Relaxed structures: amorphous SiO2/HfO2 with an oxide layer of 75% U and 25% Ac

Each slab has the added oxide between SiO2 below and HfO2 above. Learned potentials melted, quenched and relaxed it. DFT then relaxed only its middle, for up to 12 steps.

A slab (Ac2Hf24O117Si24U6), relaxed in r2SCAN:
173
Lattice="10.5 0 0 0 10.5 0 0 0 30" pbc="T T F"
O 3.506 0.895 5.035
O 6.03 0.002 5.162
O 0.724 1.404 5.185
O 8.492 1.073 5.263
O 3.828 8.836 5.474
Si 4.524 10.298 5.698
Si 2.151 1.126 5.918
Si 9.848 1.529 6.042
O 1.508 7.546 6.035
Si 7.138 0.727 6.108
O 4.62 3.964 6.147
O 7.426 4.479 6.091
O 1.972 4.996 6.244
O 9.909 5.659 6.325
O 9.697 3.078 6.449
Si 2.565 8.672 6.518
O 1.912 10.171 6.639
O 6.497 2.115 6.678
Si 6.124 3.7 6.75
Si 0.924 6.165 6.709
O 2.488 2.455 6.813
Si 3.104 3.962 6.814
Si 8.919 4.444 6.797
O 4.598 0.019 7.336
O 7.571 10.186 7.291
O 9.974 0.565 7.355
O 3.237 8.404 7.992
Si 8.942 10.105 8.173
O 6.092 4.233 8.293
O 3.309 4.565 8.279
O 0.801 6.593 8.278
O 8.658 4.427 8.415
O 9.435 8.549 8.408
Si 4.135 9.627 8.621
O 5.503 9.044 9.248
Si 7.353 4.067 9.309
Si 10.416 7.559 9.264
O 8.828 0.275 9.636
O 7.446 2.513 9.748
Si 3.625 4.125 9.787
O 3.324 10.306 9.851
O 4.645 2.813 10.022
O 9.684 6.521 10.262
O 0.716 8.586 10.254
O 7.215 5.103 10.525
Si 7.888 1.198 10.565
O 4.124 5.402 10.676
O 2.514 3.361 10.805
Si 6.06 9.12 10.756
O 6.935 7.792 10.93
O 6.698 0.125 10.999
Si 3.829 2.56 11.455
Si 3.466 10.084 11.466
Si 7.12 6.317 11.597
Si 9.934 6.105 11.833
O 4.803 9.212 11.798
Si 0.812 8.648 11.884
O 8.448 1.676 11.982
O 3.684 1.083 12.068
O 10.31 4.572 12.052
O 2.263 9.309 12.169
Si 4.466 5.171 12.283
O 0.559 7.135 12.409
O 4.585 3.536 12.512
O 8.461 6.394 12.505
O 5.868 5.969 12.556
O 10.255 9.584 12.689
O 0.704 1.446 13.312
O 3.373 5.668 13.321
U 9.744 2.946 13.377
O 7.324 9.118 13.369
U 6.867 0.36 13.796
Si 10.404 0.136 13.927
O 8.184 3.808 13.929
O 8.998 0.891 14.347
O 6.237 1.991 14.354
O 0.144 3.615 14.955
O 3.471 7.764 15.173
O 0.441 9.993 15.28
O 5.33 5.664 15.445
U 3.402 5.632 15.455
O 1.561 5.772 15.473
O 6.742 10.149 15.581
O 3.803 10.463 15.611
O 3.523 3.5 15.655
Ac 7.071 7.758 15.695
Ac 6.918 3.803 16.239
O 8.887 5.671 16.157
Si 3.631 8.963 16.257
Hf 3.689 1.698 16.558
U 10.427 4.813 16.925
O 5.019 8.522 17.012
O 5.457 2.203 17.21
O 9.064 3.065 17.18
O 8.988 8.375 17.249
O 2.295 8.973 17.218
O 1.762 1.386 17.296
Hf 0.622 10.22 17.252
O 1.484 4.09 17.729
O 6.588 6.512 17.791
O 0.664 6.745 17.951
O 9.951 0.705 18.575
O 3.739 6.408 18.683
O 3.764 1.095 18.788
O 9.468 5.103 18.848
O 3.75 3.599 19.015
O 7.011 3.71 18.95
U 9.195 7.5 18.971
O 7.071 8.954 18.98
O 0.452 9.051 19.013
O 7.163 1.157 19.056
Hf 8.801 2.418 19.143
U 5.504 7.63 19.064
Hf 2.064 2.429 19.173
Hf 2.036 7.673 19.23
O 3.749 8.859 19.245
Hf 5.452 2.263 19.311
O 0.19 2.959 19.618
O 7.629 6.72 20.108
O 1.846 0.887 20.501
Hf 3.668 4.993 20.472
O 1.951 6.047 20.458
O 10.162 6.842 20.476
Hf 0.239 4.793 20.568
Hf 7.063 4.895 20.603
Hf 3.631 10.287 20.602
Hf 7.188 10.293 20.574
Hf 10.493 10.41 20.576
O 5.335 6.117 20.659
O 5.358 0.895 20.826
O 8.898 1.097 20.886
O 8.93 9.044 20.917
O 2.047 3.641 21.015
O 5.417 3.607 21.019
O 8.826 3.871 21.04
O 1.973 8.85 21.041
O 5.498 8.884 21.024
O 0.178 4.829 22.684
O 3.663 4.83 22.684
O 7.168 4.829 22.68
O 0.177 10.08 22.688
O 3.672 10.078 22.692
O 7.175 10.079 22.694
O 0.177 2.303 22.887
O 3.675 2.302 22.885
O 7.179 2.304 22.882
O 0.171 7.554 22.88
O 3.671 7.554 22.886
O 7.172 7.553 22.877
Hf 1.925 3.42 23.173
Hf 5.425 3.419 23.166
Hf 8.928 3.418 23.169
Hf 1.921 8.671 23.173
Hf 5.422 8.671 23.176
Hf 8.923 8.671 23.172
Hf 0.177 0.832 24.276
Hf 3.676 0.833 24.276
Hf 7.178 0.836 24.276
Hf 0.171 6.085 24.269
Hf 3.668 6.081 24.27
Hf 7.17 6.083 24.265
O 1.922 4.791 24.646
O 5.418 4.79 24.635
O 8.921 4.793 24.636
O 1.924 10.04 24.648
O 5.425 10.041 24.649
O 8.93 10.04 24.646
O 1.928 1.982 24.703
O 5.429 1.983 24.695
O 8.926 1.983 24.703
O 1.917 7.233 24.699
O 5.423 7.23 24.698
O 8.918 7.233 24.697

A slab (Ac2Hf24O117Si24U6), relaxed in r2SCAN:
173
Lattice="10.5 0 0 0 10.5 0 0 0 30" pbc="T T F"
O 4.682 3.587 5.073
O 3.889 1.062 5.157
O 7.399 4.626 5.185
O 5.248 6.187 5.15
O 4.439 8.883 5.247
O 2.062 2.992 5.509
O 0.279 1.008 5.589
Si 5.783 4.693 5.568
Si 3.622 2.554 5.796
O 9.86 3.636 5.761
O 8.658 9.953 5.846
O 9.553 6.292 5.919
Si 5.192 7.603 5.945
Si 4.602 10.347 5.954
O 6.201 0.14 6.122
Si 0.587 2.57 6.081
Si 8.778 4.847 6.085
O 6.732 8.081 6.222
O 0.325 8.695 6.356
Si 10.162 10.208 6.387
Si 7.301 9.563 6.624
Si 10.303 7.266 7.01
O 5.727 4.439 7.16
O 4.367 7.405 7.315
O 3.867 2.398 7.415
O 4.069 10.345 7.499
O 8.222 4.952 7.632
O 1.017 6.368 7.626
O 0.714 2.523 7.697
O 10.142 0.188 7.941
O 7.586 9.566 8.227
Si 6.739 4.906 8.318
O 9.318 7.638 8.254
Si 4.22 1.172 8.441
Si 10.347 1.604 8.708
O 8.838 2.218 8.693
O 3.259 5.672 8.842
Si 4.479 6.776 8.788
O 5.728 1.244 9.008
O 5.974 6.183 8.96
Si 1.649 5.905 9.069
Si 8.525 8.677 9.207
O 6.893 3.84 9.529
O 3.27 1.374 9.742
O 0.989 4.638 9.851
Si 8.111 2.874 9.982
O 1.572 7.249 10.02
O 0.516 1.948 10.127
O 7.463 7.889 10.128
O 4.207 7.641 10.175
O 9.427 9.466 10.323
Si 6.13 0.931 10.559
O 7.584 1.572 10.819
Si 0.316 3.463 10.804
O 9.21 3.735 10.791
O 5.818 9.849 10.768
Si 2.775 7.495 11.072
Si 3.614 2.008 11.214
O 3.422 3.605 11.338
O 5.158 1.734 11.562
U 6.341 8.123 11.812
O 2.644 8.877 11.871
O 2.871 6.168 11.979
Si 9.303 9.645 11.953
O 7.5 6.641 12.206
O 2.801 1.027 12.264
O 0.828 3.236 12.309
O 9.992 0.567 12.355
Si 3.722 4.833 12.407
O 7.725 9.538 12.396
O 5.237 5.364 12.536
O 9.979 8.546 12.901
Si 3.156 10.006 12.938
O 4.692 9.66 13.286
O 7.919 4.263 13.515
U 0.731 1.518 13.677
O 3.158 4.223 13.796
O 6.184 7.641 13.996
U 6.902 5.621 14.084
O 2.181 10.178 14.197
O 5.628 3.472 14.507
O 1.123 7.717 14.622
O 9.673 2.066 14.681
O 6.734 0.822 14.798
O 8.718 6.436 14.981
O 1.856 2.107 15.074
U 9.902 8.34 15.058
Si 3.184 4.68 15.338
U 5.909 9.738 15.258
O 3.723 6.198 15.457
O 8.206 9.096 15.483
O 4.372 0.574 15.786
O 0.207 10.42 15.804
O 1.667 4.877 15.945
U 5.868 2.737 16.165
O 7.026 4.901 16.176
Hf 2.398 0.307 16.448
Hf 2.023 6.968 16.38
O 5.274 8.463 16.434
O 3.772 3.619 16.459
O 10.445 7.019 16.728
Hf 9.695 1.609 16.762
O 7.721 2.483 16.802
Hf 8.973 5.423 16.877
O 2.593 8.829 16.886
O 10.03 3.706 17.036
O 1.059 1.704 17.525
Hf 1.596 3.701 17.695
O 5.644 1.766 17.883
O 2.699 6.46 18.159
O 3.162 0.521 18.251
O 8.821 0.743 18.293
Hf 4.244 8.034 18.44
O 8.526 6.217 18.541
O 0.871 4.916 19.031
O 5.326 6.565 19.063
O 5.375 9.557 19.087
Hf 7.45 1.909 19.18
O 2.643 3.052 19.294
Hf 4.117 1.838 19.482
O 8.518 3.344 19.652
O 0.28 7.943 19.737
O 5.579 3.331 19.84
O 3.032 8.232 19.987
Hf 1.791 6.535 20.053
Ac 1.445 10.111 20.097
Hf 8.937 7.029 20.286
O 7.827 8.622 20.433
Hf 5.435 5.204 20.531
O 6.931 0.837 20.84
Hf 6.198 9.518 20.81
Ac 10.472 3.463 20.959
O 3.692 0.808 21.052
O 3.555 5.818 21.059
O 7.192 6.006 21.111
O 0.12 1.121 21.152
O 0.051 5.987 21.177
O 1.883 4.707 22.748
O 5.382 4.707 22.747
O 1.892 9.957 22.744
O 5.394 9.957 22.748
O 8.888 9.959 22.744
O 8.877 4.708 22.75
O 1.885 1.986 22.938
O 5.386 1.985 22.945
O 8.885 1.989 22.941
O 1.887 7.236 22.942
O 5.389 7.236 22.944
O 8.887 7.236 22.943
Hf 0.135 0.874 23.223
Hf 3.636 0.872 23.227
Hf 7.136 0.872 23.231
Hf 0.135 6.123 23.23
Hf 3.636 6.123 23.228
Hf 7.136 6.121 23.232
Hf 1.883 3.458 24.331
Hf 5.383 3.46 24.333
Hf 8.883 3.459 24.334
Hf 1.889 8.71 24.329
Hf 5.391 8.709 24.334
Hf 8.889 8.71 24.331
O 0.128 4.754 24.704
O 3.631 4.757 24.705
O 7.126 4.754 24.708
O 0.139 10.005 24.697
O 3.641 10.008 24.705
O 7.142 10.005 24.707
O 0.135 2.311 24.754
O 3.631 2.314 24.753
O 7.134 2.312 24.759
O 0.14 7.563 24.758
O 3.638 7.566 24.753
O 7.14 7.562 24.759

A slab (Ac2Hf24O117Si24U6), relaxed in r2SCAN:
173
Lattice="10.5 0 0 0 10.5 0 0 0 30" pbc="T T F"
O 6.337 0.711 5.139
O 6.951 3.549 5.069
O 4.456 2.57 5.44
O 8.089 6.135 5.395
O 9.718 8.455 5.452
Si 6.037 2.273 5.58
O 7.079 8.586 5.621
O 1.895 8.942 5.603
O 0.237 0.528 5.746
Si 7.242 4.876 6.041
Si 8.378 7.651 5.987
Si 0.393 9.435 6.045
O 2.039 2.406 6.076
O 3.613 6.975 6.131
O 4.548 9.423 6.111
Si 6.135 9.835 6.06
O 5.799 5.492 6.435
Si 3.227 8.515 6.458
O 9.952 2.892 6.567
Si 0.662 1.818 6.652
Si 3.451 2.865 6.695
O 3.433 4.455 6.977
Si 4.321 5.8 7.001
O 6.229 2.314 7.178
O 8.01 4.345 7.386
O 8.595 7.397 7.574
O 6.647 10.227 7.558
O 0.296 9.447 7.658
Si 8.977 3.139 7.85
O 2.76 8.645 8.032
O 3.767 2.085 8.113
Si 6.831 1.205 8.179
O 0.946 1.65 8.263
O 8.358 1.677 8.281
O 4.397 6.359 8.498
Si 1.286 8.733 8.72
O 0.512 7.299 8.896
Si 9.355 7.446 8.997
O 9.819 3.421 9.23
O 5.878 1.187 9.488
Si 0.703 2.617 9.542
Si 4.361 1.772 9.566
O 8.955 8.83 9.744
O 1.731 3.819 9.869
O 8.945 6.202 9.955
Si 4.486 6.381 10.114
O 1.359 9.529 10.111
O 3.297 0.771 10.223
O 4.495 3.159 10.376
O 5.688 5.396 10.645
O 3.03 5.946 10.699
O 4.806 7.857 10.686
O 0.803 1.579 10.815
Si 1.897 0.321 10.908
Si 1.905 4.871 11.098
Si 5.672 3.866 11.235
Si 8.683 9.031 11.359
O 7.036 3.125 11.467
Si 9.486 6.19 11.499
O 7.074 8.88 11.544
O 0.496 5.54 11.553
O 9.126 10.436 11.932
O 9.473 7.731 12.02
Si 5.603 8.435 11.995
O 2.393 4.044 12.417
O 8.487 5.295 12.404
O 2.227 10.437 12.44
O 4.802 9.726 12.596
O 3.997 1.781 12.701
Ac 8.788 2.059 12.837
O 4.979 4.125 12.766
Si 3.671 0.245 13.167
Si 3.624 3.274 13.172
O 5.729 7.325 13.159
U 6.838 5.493 13.758
O 0.309 3.271 14.261
O 7.621 3.638 14.431
O 8.077 6.791 14.634
O 7.014 0.988 14.689
O 3.132 3.265 14.702
O 3.681 0.218 14.765
O 0.422 10.334 14.975
O 5.715 5.503 15.17
U 1.255 4.501 15.285
O 8.668 9.039 15.757
Ac 6.126 9.225 15.944
O 10.039 5.344 15.96
O 9.32 1.669 16.059
U 7.324 2.27 16.138
O 2.168 5.948 16.077
O 5.1 2.563 16.277
Hf 9.037 7.081 16.349
U 3.426 1.632 16.546
U 10.161 10.229 16.604
O 1.948 3.389 17.035
O 0.29 7.999 16.956
O 1.778 0.543 17.24
O 4.446 0.185 17.276
O 7.193 0.41 17.26
O 7.478 3.802 17.26
O 7.32 7.421 17.293
O 3.393 8.134 17.362
U 2.095 7.162 18.174
O 9.415 9.979 18.48
O 3.294 5.454 18.727
O 3.346 2.139 18.84
O 0.791 5.755 18.82
O 8.579 5.601 19.017
O 6.097 2.144 19.094
O 8.558 2.182 19.067
O 5.989 5.535 19.129
O 0.803 2.144 19.202
Hf 2.076 3.819 19.174
O 1.352 9.084 19.187
O 6.311 9.103 19.153
Hf 2.007 0.489 19.335
Hf 7.399 0.479 19.313
Hf 7.204 7.163 19.262
Hf 7.384 3.887 19.396
O 3.646 7.533 20.141
O 3.64 0.205 20.446
O 8.813 7.677 20.363
Hf 4.737 2.135 20.519
Hf 4.552 5.655 20.486
Hf 9.992 5.709 20.539
Hf 10.19 9.133 20.517
Hf 9.864 2.143 20.597
Hf 4.871 9.079 20.592
O 3.511 3.849 20.668
O 8.834 0.292 20.788
O 8.807 3.931 20.875
O 0.836 4.062 20.891
O 0.855 0.404 21.029
O 6.083 0.426 21.022
O 6.035 3.839 21.03
O 6.029 7.311 21.047
O 0.718 7.346 21.069
O 4.896 2.142 22.673
O 10.147 2.142 22.667
O 4.896 5.641 22.674
O 10.147 5.643 22.668
O 4.897 9.141 22.673
O 10.148 9.141 22.669
O 2.174 2.137 22.869
O 7.422 2.137 22.869
O 2.174 5.637 22.867
O 7.423 5.638 22.868
O 2.176 9.137 22.865
O 7.425 9.136 22.869
Hf 1.063 0.387 23.152
Hf 6.312 0.386 23.158
Hf 1.062 3.887 23.152
Hf 6.311 3.887 23.157
Hf 1.062 7.387 23.151
Hf 6.311 7.387 23.157
Hf 3.647 2.135 24.258
Hf 8.9 2.136 24.253
Hf 3.646 5.636 24.257
Hf 8.899 5.637 24.254
Hf 3.647 9.135 24.256
Hf 8.9 9.135 24.255
O 4.943 0.389 24.63
O 10.194 0.391 24.625
O 4.943 3.889 24.631
O 10.194 3.888 24.624
O 4.943 7.39 24.631
O 10.195 7.389 24.626
O 2.502 0.386 24.68
O 7.754 0.386 24.681
O 2.502 3.888 24.68
O 7.754 3.887 24.68
O 2.501 7.386 24.679
O 7.754 7.386 24.682

A slab (Ac2Hf24O117Si24U6), relaxed in r2SCAN:
173
Lattice="10.5 0 0 0 10.5 0 0 0 31" pbc="T T F"
O 7.549 8.555 5.486
O 10.416 8.448 5.622
O 9.002 6.321 5.667
O 5.518 10.246 5.83
O 6.22 2.295 6.017
Si 8.935 7.883 6.027
O 3.552 1.296 6.127
O 8.865 1.651 6.21
O 2.268 9.375 6.239
O 2.024 6.709 6.279
O 0.997 1.225 6.356
O 0.493 4.634 6.425
Si 5.123 1.172 6.507
O 8.237 4.099 6.477
Si 1.264 8.144 6.526
Si 6.49 9.203 6.564
Si 7.66 2.62 6.729
Si 9.44 5.14 6.695
Si 2.34 0.419 6.761
Si 1.809 5.321 7.146
Si 10.136 1.412 7.18
O 3.163 4.462 7.448
O 5.609 8.139 7.42
O 8.773 8.165 7.635
O 7.305 10.165 7.613
O 9.89 0.076 8.059
O 5.156 1.197 8.145
O 0.75 8.021 8.075
O 10.246 2.674 8.209
O 9.471 5.821 8.173
O 7.465 2.416 8.333
Si 8.641 9.618 8.337
O 2.434 0.303 8.371
O 1.423 5.681 8.699
O 5.323 3.706 8.845
Si 4.047 4.688 8.84
O 4.529 6.225 8.851
Si 0.167 6.698 8.871
Si 5.025 7.752 8.896
Si 6.013 2.256 9.042
O 3.753 8.69 9.312
Si 2.92 10.015 9.726
Si 10.347 2.796 9.816
O 8.34 9.497 9.911
O 6.235 7.858 9.953
O 1.425 2.695 10.217
O 3.388 4.401 10.275
O 10.211 7.136 10.324
O 9.815 4.214 10.437
O 3.954 0.412 10.61
O 9.566 1.642 10.635
O 6.158 1.777 10.56
Si 7.229 8.762 10.839
O 1.717 9.653 10.752
Si 2.318 3.647 11.176
Si 5.346 0.631 11.364
O 6.271 9.835 11.594
Si 9.639 7.352 11.823
O 8.086 7.838 11.841
O 1.396 4.73 11.945
Si 10.284 4.511 11.987
Si 9.704 1.572 12.272
O 3.009 2.708 12.286
Si 1.169 9.671 12.304
O 9.646 5.886 12.547
O 0.077 8.469 12.495
O 0.481 0.614 12.595
O 9.992 3.129 12.798
O 5.051 1.23 12.86
O 8.397 1.058 12.986
O 2.33 9.443 13.412
Si 3.856 2.179 13.516
O 4.582 3.313 14.417
O 7.486 9.256 14.547
Ac 6.905 1.427 14.649
O 5.636 6.567 14.637
O 3.128 1.286 14.661
O 7.34 3.84 14.818
O 4.742 9.606 15.221
U 2.797 9.607 15.505
O 1.571 3.141 15.674
U 6.083 4.997 15.687
U 6.563 8.362 15.826
O 2.941 7.647 15.874
O 0.891 9.714 15.909
O 7.756 6.48 16.013
U 3.337 2.784 16.507
O 3.998 4.937 16.641
O 5.276 2.412 16.769
O 6.669 0.122 16.858
O 8.307 2.176 16.879
O 9.916 4.908 17.04
O 5.494 7.517 17.134
U 10.387 3.063 17.17
O 8.371 8.612 17.187
O 3.088 0.852 17.254
O 0.264 1.242 17.339
O 6.708 4.612 17.552
Hf 10.053 9.716 17.558
Hf 3.52 6.738 17.674
Hf 8.907 6.658 17.717
O 0.125 7.793 17.731
O 1.879 3.43 18.039
U 6.958 1.409 18.279
O 2.783 8.514 18.311
O 8.709 0.178 18.877
O 2.074 5.97 18.912
O 7.605 6.525 19.244
O 5.684 -0.001 19.304
O 10.149 3.199 19.303
O 4.793 6.19 19.294
O 5.093 3.183 19.369
O 0.533 9.742 19.405
O 7.59 2.876 19.493
Hf 6.402 4.793 19.62
Hf 1.083 7.684 19.609
Ac 3.059 0.013 19.688
O 10.069 6.282 19.651
Hf 1.437 4.187 19.979
O 2.445 2.403 20.375
O 2.609 8.013 20.878
O 7.923 8.682 20.937
Hf 9.48 10.128 20.885
Hf 8.731 6.728 21.047
Hf 9.066 2.982 21.063
Hf 4.154 3.082 21.113
O 7.962 4.791 21.093
Hf 3.98 6.625 21.099
Hf 6.35 10.006 21.128
O 7.83 0.892 21.192
O 2.885 4.842 21.182
O 10.373 8.179 21.416
O 10.383 1.313 21.515
O 0.074 4.395 21.521
O 5.363 4.81 21.512
O 5.304 8.239 21.543
O 5.054 1.208 21.554
O 3.975 2.992 23.19
O 9.227 2.995 23.18
O 3.977 6.489 23.19
O 9.228 6.488 23.18
O 3.98 9.989 23.188
O 9.231 9.987 23.18
O 1.255 2.983 23.382
O 6.502 2.988 23.385
O 1.255 6.483 23.384
O 6.504 6.486 23.386
O 1.258 9.984 23.379
O 6.505 9.986 23.381
Hf 0.145 1.233 23.664
Hf 5.392 1.236 23.674
Hf 0.142 4.734 23.667
Hf 5.39 4.738 23.675
Hf 0.145 8.233 23.665
Hf 5.393 8.237 23.673
Hf 2.726 2.983 24.774
Hf 7.98 2.987 24.768
Hf 2.727 6.483 24.774
Hf 7.981 6.485 24.769
Hf 2.727 9.983 24.771
Hf 7.981 9.985 24.766
O 4.023 1.236 25.145
O 9.275 1.239 25.134
O 4.021 4.738 25.148
O 9.274 4.739 25.141
O 4.023 8.236 25.145
O 9.275 8.235 25.136
O 1.581 1.232 25.195
O 6.836 1.236 25.195
O 1.58 4.731 25.197
O 6.833 4.736 25.198
O 1.581 8.235 25.196
O 6.835 8.238 25.196

A slab (Ac2Hf24O117Si24U6), relaxed in r2SCAN:
173
Lattice="10.5 0 0 0 10.5 0 0 0 30" pbc="T T F"
O 5.884 4.93 5.019
O 6.747 2.186 5.105
O 7.482 9.965 5.171
O 4.007 6.961 5.303
O 6.456 7.503 5.317
O 4.28 2.982 5.468
O 2.08 8.963 5.511
O 2.395 1.121 5.587
O 1.597 6.34 5.641
Si 5.82 3.424 5.675
O 1.711 3.65 5.671
Si 5.43 6.338 5.747
Si 7.099 0.85 5.971
Si 2.645 7.499 5.993
O 8.898 7.745 6.03
Si 7.484 8.54 5.983
Si 2.865 2.581 6.108
O 9.919 5.189 6.09
Si 1.023 4.974 6.282
Si 1.762 10.338 6.342
O 0.201 0.15 6.671
O 5.765 0.5 6.871
Si 9.241 6.435 6.92
O 8.332 1.097 6.991
O 6.34 3.605 7.216
O 5.428 6.012 7.362
O 7.07 8.876 7.531
O 7.943 5.783 7.611
O 2.886 7.628 7.597
O 3.097 2.569 7.707
Si 9.657 0.679 7.802
O 2.472 10.2 7.785
O 1.308 4.886 7.884
Si 6.574 5.019 7.998
O 10.321 6.966 8.041
Si 6.027 9.979 8.122
Si 3.154 8.936 8.519
O 10.076 2.051 8.596
O 4.735 9.194 8.649
O 9.356 9.948 8.823
Si 0.557 5.829 8.945
Si 3.294 2.49 9.314
O 6.575 0.299 9.402
O 6.481 4.908 9.578
O 9.831 5.095 9.687
O 4.116 3.8 9.807
O 4.17 1.232 9.912
O 1.824 2.451 9.996
O 1.681 6.184 10.042
O 2.597 8.891 10.048
Si 0.26 2.087 10.089
Si 9.665 9.81 10.396
Si 5.69 1.064 10.539
Si 5.561 4.002 10.541
O 0.016 0.633 10.74
O 6.276 2.567 10.721
O 0.113 8.561 10.797
O 10.023 3.041 11.155
Si 9.62 4.596 11.21
Si 1.652 8.82 11.364
O 8.348 9.648 11.354
Si 1.726 6.008 11.65
O 5.388 4.745 11.947
O 8.291 5.025 11.919
O 5.897 0.329 11.969
O 0.267 5.441 12.114
O 2.825 5.011 12.205
O 1.957 7.484 12.25
O 1.651 10.021 12.431
Si 4.223 5.001 13.023
U 7.581 10.158 13.189
O 9.505 1.056 13.481
Ac 8.823 6.706 13.473
O 6.758 8.204 13.617
O 4.486 6.329 13.856
O 9.445 9.106 13.905
O 4.106 3.728 14.041
U 0.517 0.142 14.191
O 1.681 2.183 14.505
O 7.102 2.896 14.718
O 6.931 0.169 14.781
O 7.1 5.599 14.849
Hf 5.733 7.187 15.153
O 1.895 9.819 15.163
O 10.052 5.367 15.255
U 3.082 2.859 15.612
U 7.098 3.955 16.146
O 10.331 0.392 16.219
O 7.235 7.96 16.275
O 2.058 4.922 16.45
O 4.122 7.713 16.42
O 4.708 2.916 16.54
O 5.273 5.464 16.569
O 9.657 3.226 16.759
U 10.451 5.129 17.045
O 2.102 2.214 17.224
O 9.613 7.22 17.171
Si 8.324 8.214 17.405
O 7.412 2.285 17.526
Hf 9.302 1.307 17.567
O 7.901 5.136 17.572
U 3.714 6.062 17.611
Ac 1.924 9.644 17.811
O 8.405 9.852 17.758
O 2.268 7.026 18.305
O 0.365 1.159 18.902
O 0.419 4.391 18.893
O 7.572 7.874 18.873
O 3.205 4.277 19.013
O 5.179 6.904 19.043
O 0.212 8.698 19.046
O 3.061 0.878 19.172
O 5.813 4.249 19.198
Hf 2.055 2.598 19.31
O 5.867 0.71 19.355
Hf 6.9 2.564 19.543
Hf 7.142 5.872 19.516
O 8.441 1.133 19.728
Hf 7.359 9.782 19.713
O 8.255 3.942 20.138
O 8.98 6.309 20.32
O 3.537 9.263 20.472
Hf 4.362 0.598 20.705
Hf 10.284 7.883 20.721
Hf 10.178 0.616 20.797
Hf 4.428 4.284 20.794
Hf 10.056 4.569 20.797
Hf 4.532 7.613 20.857
O 3.35 2.552 20.955
O 8.857 9.458 20.967
O 0.565 2.61 21.069
O 3.496 5.997 21.133
O 6.027 9.397 21.203
O 5.932 2.568 21.287
O 6.176 6.049 21.265
O 0.765 6.11 21.286
O 0.896 9.652 21.33
O 4.864 0.817 22.911
O 10.112 0.819 22.908
O 4.859 4.306 22.913
O 10.109 4.307 22.919
O 4.862 7.807 22.906
O 10.111 7.805 22.908
O 2.137 0.81 23.099
O 7.387 0.813 23.107
O 2.133 4.306 23.113
O 7.384 4.31 23.116
O 2.133 7.803 23.097
O 7.384 7.811 23.104
Hf 1.017 2.557 23.398
Hf 6.269 2.561 23.401
Hf 1.016 6.054 23.398
Hf 6.269 6.059 23.395
Hf 1.021 9.557 23.386
Hf 6.271 9.561 23.394
Hf 3.603 0.806 24.49
Hf 8.856 0.811 24.493
Hf 3.604 4.304 24.495
Hf 8.853 4.309 24.502
Hf 3.602 7.804 24.485
Hf 8.853 7.81 24.491
O 2.453 2.552 24.924
O 4.893 2.558 24.87
O 7.705 2.559 24.929
O 10.145 2.556 24.872
O 2.454 6.059 24.921
O 4.893 6.058 24.862
O 7.703 6.065 24.923
O 10.143 6.061 24.869
O 2.454 9.555 24.911
O 4.892 9.558 24.857
O 7.706 9.56 24.922
O 10.145 9.561 24.853
